Relaxed surfaces of Pt2Sb3 (R-3)

Miller indices refer to the conventional cell with roughly a = 6.9 Å, c = 16.8 Å. A slab's termination, or an adsorbate's site, needn't be the most stable one. Unless it was free, the lattice is the bulk crystal's, which may come from another functional.

A (11-26) slab (20 Pt and 30 Sb atoms), relaxed in r2SCAN:
50
Lattice="9.718 0 0 4.7286 10.9803 0 0 0 23.8079" pbc="T T F"
Sb 2.766 5.803 7.033
Sb 10.216 8.902 7.026
Sb 3.85 1.987 7.289
Sb 1.043 0.86 7.548
Pt 9.877 6.293 7.72
Pt 7.999 10.305 7.741
Pt 1.685 3.555 7.765
Sb 8.673 3.898 7.768
Pt 5.137 6.643 8.012
Sb 7.545 7.679 8.14
Sb 6.136 4.575 9.218
Sb 3.948 8.519 9.415
Pt 11.153 9.49 9.424
Sb 7.372 1.025 9.589
Pt 4.963 2.243 9.746
Pt 9.837 2.189 9.699
Pt 3.14 5.925 9.851
Sb 10.532 6.948 10.142
Sb 8.793 10.752 10.149
Sb 2.616 3.376 10.266
Sb 7.361 7.784 11.227
Sb 9.084 4.154 11.537
Sb 1.104 0.411 11.555
Pt 6.662 5.242 11.731
Pt 4.989 8.891 11.904
Pt 9.848 8.891 11.904
Pt 8.306 1.56 12.077
Sb 5.884 2.647 12.27
Sb 4.146 6.39 12.253
Sb 12.336 9.997 12.581
Sb 2.634 3.426 13.542
Sb 10.904 7.03 13.659
Sb 9.164 10.833 13.666
Pt 2.11 0.876 13.957
Pt 5.131 4.613 14.109
Pt 10.005 4.558 14.062
Sb 7.596 5.776 14.219
Pt 8.544 8.292 14.384
Sb 6.031 9.262 14.393
Sb 8.832 2.226 14.59
Sb 12.152 10.103 15.668
Pt 0.113 0.158 15.796
Sb 6.295 2.904 16.04
Pt 3.565 3.247 16.043
Pt 5.091 0.508 16.088
Pt 11.698 7.477 16.067
Sb 4.207 5.941 16.26
Sb 11.118 4.814 16.519
Sb 2.484 0.998 16.775
Sb 9.481 8.879 16.782

A (0001) slab (24 Pt and 36 Sb atoms), relaxed in r2SCAN:
60
Lattice="6.9632 0 0 0 12.0607 0 0 0 30.654" pbc="T T F"
Pt 6.611 11.906 7.399
Sb 4.195 12.006 8.057
Sb 1.057 9.924 8.292
Sb 1.086 1.84 8.366
Sb 4.517 3.924 8.459
Sb 1.141 6.021 8.474
Sb 4.508 8.122 8.574
Pt 6.918 3.92 9.617
Pt 3.44 1.8 9.814
Pt 6.901 8.016 9.848
Pt 3.281 10.26 9.82
Pt 3.462 5.993 9.872
Pt 0.278 11.916 10.082
Sb 5.82 1.863 11.005
Sb 2.361 3.896 11.038
Sb 5.678 10.007 11.04
Sb 5.835 5.921 11.056
Sb 2.242 7.924 11.199
Sb 2.306 0.129 11.598
Pt 0.054 3.832 12.563
Pt 3.477 9.892 12.634
Sb 1.319 6.061 13.698
Sb 1.205 1.825 13.847
Sb 4.548 4.034 13.823
Sb 4.678 0.001 13.967
Sb 4.739 8.012 14.097
Sb 1.141 9.913 14.138
Pt 3.45 2.024 15.172
Pt 0 0 15.327
Pt 6.818 4.331 15.344
Pt 3.482 6.03 15.327
Pt 0.145 7.729 15.31
Pt 3.513 10.036 15.482
Sb 5.823 2.148 16.516
Sb 2.224 4.049 16.557
Sb 2.286 -0.001 16.687
Sb 2.415 8.026 16.831
Sb 5.758 10.236 16.807
Sb 5.645 6 16.956
Pt 3.486 2.168 18.02
Pt 6.909 8.229 18.091
Sb 4.658 11.931 19.056
Sb 4.721 4.136 19.455
Sb 1.285 2.054 19.614
Sb 1.129 6.14 19.598
Sb 4.603 8.165 19.616
Sb 1.143 10.198 19.649
Pt 6.685 0.145 20.572
Pt 3.682 1.8 20.834
Pt 0.062 4.045 20.806
Pt 3.502 6.068 20.782
Pt 3.523 10.261 20.84
Pt 0.045 8.141 21.037
Sb 2.455 3.939 22.08
Sb 5.822 6.039 22.18
Sb 2.446 8.137 22.195
Sb 5.877 10.221 22.288
Sb 5.907 2.137 22.362
Sb 2.768 0.054 22.597
Pt 0.352 0.155 23.255

A (11-23) slab (32 Pt and 48 Sb atoms), relaxed in r2SCAN:
80
Lattice="11.9551 0 0 3.6317 13.0621 0 0 0 26.0211" pbc="T T F"
Pt 3.692 5.702 7.981
Sb 5.927 1.724 8.106
Sb 12.358 12.366 8.117
Sb 7.289 7.902 8.244
Sb 10.958 5.836 8.298
Sb 13.712 7.33 8.521
Sb 2.475 3.531 8.567
Pt 3.43 1.019 8.712
Pt 11.81 3.308 8.726
Pt 13.374 9.988 8.741
Sb 0.719 0.722 8.77
Sb 9.171 2.966 8.833
Sb 5.829 4.603 8.837
Pt 8.239 5.457 8.781
Pt 4.746 7.997 8.782
Sb 10.683 9.663 8.792
Sb 7.24 11.407 8.773
Pt 9.726 12.167 8.848
Sb 4.015 10.515 8.867
Pt 7.841 0.905 10.085
Pt 9.565 7.436 10.109
Pt 2.243 7.321 11.12
Sb 3.211 1.133 11.297
Sb 11.661 3.425 11.295
Sb 2.988 4.703 11.326
Sb 5.003 7.621 11.29
Sb 13.451 9.974 11.334
Pt 0.502 0.768 11.458
Pt 5.648 5.034 11.509
Sb 8.281 5.461 11.526
Pt 10.861 9.523 11.518
Pt 7.462 11.606 11.501
Sb 10.096 12.034 11.52
Pt 9.082 2.954 11.606
Sb 4.797 11.227 11.706
Sb 9.863 0.234 11.787
Sb 6.332 2.478 11.84
Sb 11.671 6.847 11.77
Sb 8.06 9.026 11.755
Pt 1.796 2.847 12.96
Pt 3.44 8.993 13.061
Sb 10.859 9.362 14.181
Sb 7.327 11.606 14.234
Sb 0.439 0.613 14.315
Sb 9.131 2.814 14.266
Sb 5.519 4.993 14.251
Pt 8.108 8.886 14.415
Pt 9.729 0.234 14.52
Pt 6.33 2.317 14.503
Sb 8.91 6.379 14.495
Pt 11.543 6.806 14.513
Sb 10.726 12.868 14.501
Pt 4.733 11.072 14.563
Sb 3.739 1.866 14.687
Sb 12.188 4.219 14.732
Sb 2.247 7.137 14.695
Sb 5.53 8.415 14.726
Sb 13.98 10.707 14.724
Pt 2.992 4.519 14.901
Pt 7.626 4.404 15.912
Pt 9.35 10.935 15.937
Sb 9.951 0.433 17.248
Sb 1.22 1.325 17.154
Sb 6.508 2.177 17.229
Pt 12.445 3.843 17.24
Pt 8.951 6.383 17.24
Sb 11.361 7.237 17.184
Sb 8.019 8.874 17.188
Pt 11.096 12.735 17.174
Pt 3.816 1.852 17.28
Pt 5.381 8.532 17.296
Pt 13.76 10.821 17.309
Sb 4.516 11.118 17.251
Sb 3.479 4.51 17.5
Sb 2.761 8.309 17.454
Sb 6.233 6.004 17.723
Sb 9.902 3.938 17.777
Sb 11.264 10.116 17.915
Sb 8.464 12.536 17.904
Pt 13.499 6.138 18.04
